Relaxed crystal structures

Sb4As3 (R-3m), no spin, relaxed in r2SCAN+rVV10:
{"group": "R-3m", "cell": {"a": 4.07, "c": 78.39}, "sites": [["Sb", "6c", 0, 0, 0.0375], ["As", "6c", 0, 0, 0.1741], ["Sb", "6c", 0, 0, 0.2414], ["As", "6c", 0, 0, 0.4675], ["As", "6c", 0, 0, 0.1193], ["Sb", "6c", 0, 0, 0.3164], ["Sb", "6c", 0, 0, 0.4045]]}

Sb (R-3m), no spin, relaxed in r2SCAN+rVV10:
{"group": "R-3m", "cell": {"a": 4.328, "c": 11.342}, "sites": [["Sb", "6c", 0, 0, 0.2333]]}
